Relaxed surfaces of SrTi3O7 (Cm)

Miller indices refer to the conventional cell with roughly a = 14.6 Å, b = 3.8 Å, c = 10.2 Å, beta = 112.4°. A slab's termination, or an adsorbate's site, needn't be the most stable one. Unless it was free, the lattice is the bulk crystal's, which may come from another functional.

A (100) slab (28 O, 4 Sr and 12 Ti atoms), relaxed in r2SCAN with the first 20 atoms held:
44
Lattice="3.8386 0 0 0 10.2057 0 0 0 29.8359" pbc="T T F"
Ti 1.919 6.998 11.965
O 0 3.264 12.336
O 1.919 5.285 12.362
Ti 1.919 3.446 12.619
O 0 9.744 13.138
O 1.919 1.488 13.179
Ti 1.919 9.896 13.388
O 1.919 7.776 13.612
O 1.919 3.685 14.523
Sr 0 1.886 14.907
O 1.919 9.938 15.245
Sr 0 7.761 15.313
O 1.919 6.008 16.143
Ti 1.919 4.134 16.311
O 1.919 1.999 16.613
O 0 3.98 16.642
Ti 1.919 0.282 17.146
O 1.919 8.368 17.292
O 0 0.198 17.438
Ti 1.919 6.741 17.9
O 0 6.079 7.907
Sr 1.919 4.582 8.131
O 0 3.275 8.741
O 0 8.734 9.262
Ti 0 6.956 9.419
O 1.919 6.539 9.871
O 0 0.902 10.427
Ti 0 2.68 10.386
O 1.919 3.085 10.673
Ti 0 9.422 10.962
O 1.919 9.208 11.41
O 0 7.312 11.504
O 0 6.553 18.336
O 1.919 4.514 18.409
Ti 0 4.157 18.876
O 1.919 0.511 19.059
Ti 0 0.626 19.293
O 0 2.433 19.449
O 1.919 7.204 19.947
Ti 0 7.628 20.307
O 0 4.793 20.516
O 0 9.424 20.469
Sr 1.919 5.537 21.746
O 0 7.045 21.956

A (20-3) slab (42 O, 6 Sr and 18 Ti atoms), relaxed in r2SCAN with the first 25 atoms held:
66
Lattice="3.8386 0 0 -1.9193 20.546 0 0 0 25.35" pbc="T T F"
O 0 10.914 10.872
Sr 0 6.6 11.089
O 1.919 8.31 11.124
O 1.919 4.844 11.336
O 0 2.1 11.616
O 1.919 18.928 11.887
Sr 1.919 0.076 12.05
O 0 16.806 12.15
Ti 0 14.748 12.36
O 1.919 15.064 12.542
Ti 1.919 17.22 12.52
Ti 0 11.011 12.726
O 0 12.928 12.653
Ti 1.919 8.692 12.881
O 1.919 10.712 12.882
O 0 8.975 12.989
Ti 1.919 4.896 13.145
Ti 0 2.565 13.29
O 0 4.635 13.275
O 1.919 6.751 13.264
O 1.919 2.866 13.587
O 0 0.751 13.868
O 1.919 17.468 14.261
Sr 1.919 13.154 14.478
O 0 14.864 14.513
Sr 1.919 0.005 7.637
O 0 1.633 7.737
O 1.919 19.074 7.877
O 0 15.76 8.238
O 0 12.334 8.463
O 1.919 10.169 8.763
Sr 1.919 13.987 8.867
O 0 8.467 9.062
Ti 0 10.723 9.122
O 1.919 6.392 9.171
O 0 4.269 9.338
Ti 1.919 8.312 9.293
Ti 0 2.064 9.429
O 1.919 2.537 9.507
Ti 1.919 4.49 9.579
Ti 1.919 18.861 9.626
O 0 18.59 9.747
Ti 0 16.494 9.778
O 0 0.22 9.922
O 1.919 16.842 10.084
O 0 14.692 10.513
O 0 11.465 14.713
O 1.919 8.848 14.812
O 1.919 4.878 15.139
O 0 2.734 15.626
Ti 0 0.688 15.704
O 1.919 1.054 16.044
Ti 1.919 3.209 15.992
Ti 1.919 17.628 16.049
Ti 0 15.181 16.245
O 1.919 19.46 16.231
O 0 17.27 16.41
Ti 1.919 9.028 16.547
Ti 0 11.432 16.498
O 1.919 15.611 16.507
Sr 0 5.83 16.712
O 1.919 11.278 16.748
O 0 13.399 16.713
O 0 9.555 16.924
O 1.919 7.384 17.16
O 1.919 3.956 17.509

A (10-1) slab (42 O, 6 Sr and 18 Ti atoms), relaxed in r2SCAN with the first 27 atoms held:
66
Lattice="3.8386 0 0 0 14.3965 0 0 0 29.6118" pbc="T T F"
O 1.919 13.074 11.933
O 0 0.391 12.238
Ti 1.919 0.718 12.156
O 1.919 2.598 12.537
Ti 1.919 4.437 12.681
O 0 4.701 12.932
O 1.919 6.486 12.961
O 0 8.61 13.205
Ti 0 6.802 13.418
Sr 1.919 10.218 13.762
O 0 12.287 13.817
O 1.919 0.624 14.191
Sr 0 2.388 14.364
O 1.919 4.042 14.801
O 0 6.632 15.168
Ti 0 12.345 15.553
O 0 10.446 15.687
O 1.919 12.568 15.913
Ti 1.919 0.249 15.961
O 0 14.36 16.026
O 1.919 2.023 16.514
Ti 1.919 4 16.598
O 0 4.25 16.77
Ti 0 6.29 16.993
O 1.919 5.963 17.075
O 0 8.17 17.374
Ti 0 10.009 17.518
O 0 12.031 7.26
O 1.919 13.854 8.033
O 0 1.149 8.156
Ti 0 13.527 8.16
O 1.919 3.21 8.357
Sr 1.919 10.927 8.465
Ti 1.919 1.466 8.606
O 1.919 6.488 8.952
Sr 0 4.61 9.053
O 0 9.639 9.3
O 0 12.758 9.865
O 1.919 1.145 10.377
Ti 1.919 6.789 10.63
O 1.919 4.841 10.908
O 0 7.025 11.024
Ti 0 9.144 10.964
O 1.919 8.785 11.085
Ti 0 12.719 11.677
O 0 10.859 11.799
O 1.919 10.254 17.844
O 0 12.05 17.876
O 1.919 14.146 18.126
Ti 1.919 12.407 18.177
Sr 0 1.557 18.601
O 1.919 3.548 18.668
Sr 1.919 7.862 19.124
O 0 6.261 19.163
O 0 9.543 19.713
O 1.919 12.185 20.095
Ti 1.919 3.442 20.419
O 1.919 1.718 20.503
O 0 3.858 20.845
Ti 0 5.773 20.851
O 1.919 5.604 21.109
Ti 0 9.386 21.433
O 0 7.63 21.614
Ti 1.919 11.661 21.722
O 1.919 9.796 21.754
O 0 11.541 22.17
